Relaxed structures: Pm-3m PrCd(110) on R-3 Zn2SiO4(11-20)

7 cells of PrCd(110) on 2 of Zn2SiO4(11-20), with [1-12] along [0001]; the film is strained by +3.3% and −1.6% in the plane and −0.5% along its normal. The learned potential PET-MAD placed the film on the substrate, for up to three pairs of terminations. DFT then relaxed up to 6 Å on each side of the interface, with the rest of the substrate held and the rest of the film rigid, and the same atoms of each slab alone.

The interface (35 Cd, 144 O, 35 Pr, 36 Si and 72 Zn atoms), relaxed in r2SCAN+rVV10:
322
Lattice="3.3351 8.6613 0 -13.8841 8.6613 0 0 0 48" pbc="T T F"
O 0.074 4.381 7.455
O -5.2 13.042 7.455
O -7.617 6.922 7.595
O 0.992 6.922 7.595
O -13.158 8.272 7.551
O -4.549 8.272 7.551
Zn -6.396 8.157 8.2
Zn 2.213 8.157 8.2
Si -7.967 5.581 8.361
Si 0.643 5.581 8.361
Zn -0.366 3.01 8.555
Zn -5.641 11.672 8.555
O -3.559 5.877 8.785
Si -3.969 7.501 8.841
O -8.833 14.539 8.785
Si -9.244 16.163 8.841
Zn -4.907 4.579 9.002
Zn -10.181 13.241 9.002
O -6.715 4.941 9.29
O 1.895 4.941 9.29
O -9.876 11.324 9.288
O -1.266 11.324 9.288
O -11.213 8.242 9.424
O -2.603 8.242 9.424
O -8.058 9.28 9.416
O 0.551 9.281 9.416
Zn -11.358 10.128 9.406
Zn -2.749 10.128 9.406
O -2.046 3.193 9.468
O -7.321 11.854 9.468
O -9.046 5.96 9.584
O -0.436 5.96 9.584
O 0.732 2.069 9.766
O -5.301 7.55 9.797
O -4.542 10.73 9.766
O -10.576 16.211 9.797
Si -3.159 2.108 9.935
Zn -2.122 5.13 9.907
Zn -9.284 7.847 9.898
Zn -0.674 7.847 9.898
Si -8.434 10.769 9.935
Zn -7.396 13.791 9.907
Zn -6.933 5.185 11.209
Zn 1.677 5.185 11.209
Si 0.685 2.236 11.402
Si -4.589 10.897 11.402
O -3.369 2.154 11.565
Zn -5.728 8.023 11.555
Zn 2.882 8.023 11.555
O -8.643 10.815 11.565
O -2.503 5.146 11.825
O -11.683 10.373 11.795
O -3.073 10.373 11.795
O -7.778 13.807 11.825
O 0.448 3.774 11.861
O -7.254 6.921 11.941
O 1.355 6.921 11.941
O -9.655 7.919 11.875
O -1.045 7.919 11.875
O -4.826 12.435 11.861
O -0.405 1.232 12.036
O -5.117 4.74 12.013
O -5.68 9.893 12.036
O -10.392 13.402 12.013
O -4.105 7.253 12.295
O -9.38 15.915 12.295
Si -3.87 5.677 12.542
Zn -11.337 8.566 12.521
Zn -2.728 8.566 12.521
Zn -10.229 11.502 12.474
Zn -1.62 11.502 12.474
Si -9.145 14.338 12.542
Zn -2.073 1.642 12.922
Zn -1.02 4.559 12.949
Si -8.49 7.419 12.878
Si 0.12 7.419 12.878
Zn -7.348 10.303 12.922
Zn -6.295 13.22 12.949
O -8.933 6.162 13.831
O -0.324 6.162 13.831
O -7.928 8.656 13.774
O 0.681 8.656 13.774
O -1.593 3.107 14.096
O -6.867 11.769 14.096
O -3.682 5.554 14.158
O -8.956 14.215 14.158
O -10.225 11.161 14.423
O -1.616 11.161 14.423
O -11.23 8.667 14.48
O -2.621 8.667 14.48
Zn -4.254 4.102 15.305
Zn -3.202 7.02 15.332
Zn -9.529 12.764 15.305
Zn -8.476 15.681 15.332
Si -10.669 9.904 15.376
Si -2.059 9.904 15.376
Si -1.369 3.008 15.715
Zn -7.709 8.755 15.711
Zn 0.9 8.755 15.711
Si -6.644 11.669 15.715
Zn -8.833 5.865 15.781
Zn -0.223 5.865 15.781
O -1.096 1.449 16.094
O -6.37 10.11 16.094
O -0.102 3.948 16.158
O -5.377 12.609 16.158
O -9.422 9.429 16.314
O -0.813 9.429 16.314
O -2.748 3.544 16.4
O -7.351 6.967 16.366
O 1.259 6.967 16.366
O -4.75 7.432 16.447
O -11.858 10.375 16.397
O -3.249 10.375 16.397
O -8.023 12.206 16.4
O -10.024 16.093 16.447
O -5.65 4.897 16.454
O -10.925 13.559 16.454
O -1.85 6.514 16.625
O -7.125 15.175 16.625
Zn -13.397 9.318 16.916
Zn -4.788 9.318 16.916
Si -5.924 6.431 16.963
Zn -12.231 12.191 16.96
Zn -3.621 12.191 16.96
Si -11.198 15.092 16.963
Si -1.988 6.561 18.249
Si -7.263 15.223 18.249
Zn -3.124 3.675 18.296
Zn -9.565 9.463 18.253
Zn -0.956 9.463 18.253
Zn -8.399 12.336 18.296
O -6.062 6.479 18.587
O -11.336 15.14 18.587
O 0.111 0.787 18.812
O -3.162 5.56 18.766
O -9.171 6.025 18.846
O -0.561 6.025 18.846
O -10.871 8.095 18.758
O -2.262 8.095 18.758
O -5.164 9.448 18.812
O -9.938 11.278 18.815
O -1.328 11.278 18.815
O -8.437 14.221 18.766
O -12.373 12.224 18.898
O -3.764 12.224 18.898
O -1.542 2.882 19.119
O -7.809 9.044 19.054
O 0.8 9.044 19.054
O -6.816 11.543 19.119
Zn -7.689 7.127 19.431
Zn 0.921 7.127 19.431
Si -1.268 1.323 19.497
Zn -0.202 4.237 19.502
Si -6.543 9.984 19.497
Zn -5.477 12.898 19.502
Si -11.127 11.749 19.837
Si -2.518 11.749 19.837
Zn -4.71 5.973 19.88
Zn -12.267 8.89 19.907
Zn -3.658 8.89 19.907
Zn -9.985 14.634 19.88
O -5.291 4.325 20.732
O -10.565 12.987 20.732
O -11.571 10.492 20.789
O -2.961 10.492 20.789
O -1.044 1.223 21.116
O -4.23 7.438 21.054
O -6.319 9.885 21.116
O -9.505 16.099 21.054
O 0.016 4.336 21.438
O -7.588 6.83 21.381
O 1.022 6.83 21.381
O -5.258 12.997 21.438
Zn -0.564 2.689 22.29
Si -8.031 5.573 22.334
Si 0.578 5.573 22.334
Zn -6.891 8.433 22.263
Zn 1.718 8.433 22.263
Zn -5.839 11.35 22.29
Zn -4.979 4.425 22.643
Si -3.977 7.374 22.671
Zn -10.301 13.1 22.669
Si -9.243 15.999 22.659
Zn -11.46 10.228 22.752
Zn -2.868 10.248 22.77
O -3.705 5.819 23.099
O -11.322 8.294 23.066
O -2.7 8.319 23.062
O -8.957 14.456 23.106
O -6.726 5.092 23.172
O 1.837 5.067 23.237
O -5.342 7.967 23.332
O -9.95 11.302 23.279
O -1.334 11.304 23.318
O -10.63 16.539 23.317
O -9.181 6.022 23.413
O -0.602 6.062 23.369
O -8.275 9.238 23.423
O -2.083 3.12 23.468
O 0.369 9.231 23.465
O -7.36 11.783 23.455
O 0.759 2.133 23.59
O -4.452 10.983 23.652
Zn -2.12 5.008 23.949
Zn -9.603 7.883 23.873
Si -8.551 10.774 23.945
Si -3.264 2.106 23.964
Zn -1.009 7.894 23.956
Zn -7.394 13.644 24.001
Zn -6.968 5.16 25.025
Zn 2.808 8.023 25.141
Si 0.695 2.157 25.219
Zn 1.711 4.971 25.167
Zn -5.672 8.187 25.226
Si -4.53 10.954 25.289
O -7.232 7.024 25.498
O -3.412 2.149 25.588
O 1.356 6.821 25.61
O -8.693 10.812 25.561
O -11.728 10.284 25.713
O -0.475 1.174 25.819
O 0.377 3.682 25.753
O -9.793 7.804 25.831
O -5.779 10.032 25.78
O -3.12 10.325 25.823
O -2.549 5.126 25.872
O -4.069 7.316 25.92
O -1.034 8.001 25.905
O -4.739 12.484 25.918
O -10.382 13.271 25.881
O -7.744 13.839 25.939
O -5.286 4.862 26.052
O -9.551 15.899 26.176
Si -3.946 5.773 26.386
Si -9.233 14.284 26.418
Si -8.394 7.433 26.556
Si 0.237 7.35 26.669
Zn -11.345 8.61 26.734
Zn -10.279 11.283 26.672
Zn -1.639 11.305 26.703
Zn -2.049 1.776 26.944
Zn -2.767 8.596 26.876
Zn -7.297 10.617 26.939
Zn -1.12 4.216 26.968
Zn -6.335 13.057 27.152
O -7.8 8.693 27.383
O -0.29 6.118 27.616
O -8.529 6.161 27.609
O 1.153 8.397 27.58
O -4.033 5.753 28.052
O -9.323 14.32 28.068
Pr -6.421 5.083 28.246
Pr -10.552 16.294 28.526
Cd -3.522 3.222 28.972
Cd -11.318 9.909 29.138
Pr -1.997 6.339 29.174
Cd -5.001 7.972 29.434
Cd -6.051 11.519 29.417
Pr -9.28 12.539 29.493
Cd -6.95 14.993 29.497
Pr -0.442 2.6 29.595
Pr -8.182 8.896 29.569
Pr -2.836 10.229 29.555
Cd 1.391 5.19 29.701
Cd 0.332 8.982 29.705
Cd -3.72 12.472 31.592
Cd -0.395 0.487 31.911
Cd -1.402 4.543 32.024
Pr -4.597 5.731 32.044
Pr -11.147 8.217 32
Cd -10.089 14.546 32.023
Cd -7.755 6.881 32.094
Cd -2.434 8.153 32.064
Pr -5.543 9.565 32.098
Pr -12.041 11.798 32.104
Pr 0.68 6.971 32.184
Cd -8.859 10.674 32.24
Pr -0.317 10.787 32.153
Pr -6.776 13.25 32.159
Pr -0.868 2.655 34.791
Cd -4.082 3.892 34.791
Pr -7.295 5.129 34.791
Cd 1.314 5.129 34.791
Pr -1.899 6.367 34.791
Cd -5.112 7.604 34.791
Pr -8.326 8.841 34.791
Cd 0.284 8.841 34.791
Cd -11.539 10.079 34.791
Pr -2.929 10.079 34.791
Cd -6.143 11.316 34.791
Pr -9.356 12.553 34.791
Cd -7.173 15.028 34.791
Pr -10.387 16.265 34.791
Pr -4.608 5.74 37.487
Pr 0.788 6.978 37.487
Pr -11.035 8.215 37.487
Pr -5.639 9.452 37.487
Pr -0.243 10.69 37.487
Pr -12.066 11.927 37.487
Pr -6.67 13.164 37.487
Cd -0.364 0.796 37.714
Cd -1.394 4.508 37.714
Cd -7.821 6.983 37.714
Cd -2.425 8.22 37.714
Cd -8.852 10.695 37.714
Cd -3.455 11.932 37.714
Cd -9.882 14.407 37.714
Cd -4.088 3.89 40.175
Cd 1.308 5.127 40.175
Cd -5.118 7.602 40.175
Cd 0.278 8.839 40.175
Cd -11.545 10.076 40.175
Cd -6.149 11.314 40.175
Cd -7.179 15.026 40.175
Pr -0.877 2.654 40.378
Pr -7.304 5.129 40.378
Pr -1.908 6.366 40.378
Pr -8.335 8.841 40.378
Pr -2.938 10.078 40.378
Pr -9.365 12.553 40.378
Pr -10.396 16.265 40.378

The strained slab of Pm-3m PrCd(110) alone (35 Cd and 35 Pr atoms), relaxed in r2SCAN+rVV10:
70
Lattice="3.3351 8.6613 0 -13.8841 8.6613 0 0 0 25.6" pbc="T T F"
Pr -1.315 2.859 7.473
Cd -4.527 4.096 7.485
Pr -7.742 5.334 7.473
Cd 0.869 5.333 7.485
Pr -2.345 6.571 7.473
Cd -5.558 7.808 7.485
Pr -8.772 9.046 7.473
Cd -0.161 9.045 7.485
Cd -11.984 10.283 7.485
Pr -3.376 10.283 7.473
Cd -6.588 11.52 7.485
Pr -9.803 12.758 7.473
Cd -7.619 15.232 7.485
Pr -10.833 16.47 7.473
Cd -0.81 1 10.082
Cd -1.841 4.712 10.082
Pr -5.051 5.949 10.111
Cd -8.267 7.186 10.082
Pr 0.346 7.186 10.111
Pr -11.477 8.423 10.111
Cd -2.871 8.424 10.082
Pr -6.081 9.661 10.111
Cd -9.298 10.898 10.082
Pr -0.685 10.898 10.111
Pr -12.508 12.135 10.111
Cd -3.902 12.136 10.082
Pr -7.112 13.373 10.111
Cd -10.329 14.61 10.082
Pr -1.313 2.86 12.798
Cd -4.526 4.097 12.798
Pr -7.74 5.335 12.798
Cd 0.87 5.335 12.798
Pr -2.343 6.572 12.798
Cd -5.557 7.809 12.798
Pr -8.77 9.047 12.798
Cd -0.161 9.047 12.798
Cd -11.984 10.284 12.798
Pr -3.374 10.284 12.798
Cd -6.587 11.521 12.798
Pr -9.801 12.759 12.798
Cd -7.618 15.233 12.798
Pr -10.831 16.471 12.798
Pr -5.053 5.946 15.495
Pr 0.344 7.183 15.495
Pr -11.479 8.42 15.495
Pr -6.083 9.658 15.495
Pr -0.687 10.895 15.495
Pr -12.51 12.132 15.495
Pr -7.114 13.37 15.495
Cd -0.808 1.002 15.722
Cd -1.839 4.714 15.722
Cd -8.265 7.188 15.722
Cd -2.869 8.425 15.722
Cd -9.296 10.9 15.722
Cd -3.9 12.138 15.722
Cd -10.327 14.612 15.722
Cd -4.532 4.095 18.182
Cd 0.864 5.332 18.182
Cd -5.563 7.807 18.182
Cd -0.167 9.044 18.182
Cd -11.99 10.282 18.182
Cd -6.593 11.519 18.182
Cd -7.624 15.231 18.182
Pr -1.322 2.859 18.386
Pr -7.749 5.334 18.386
Pr -2.352 6.571 18.386
Pr -8.779 9.046 18.386
Pr -3.383 10.283 18.386
Pr -9.81 12.758 18.386
Pr -10.84 16.47 18.386
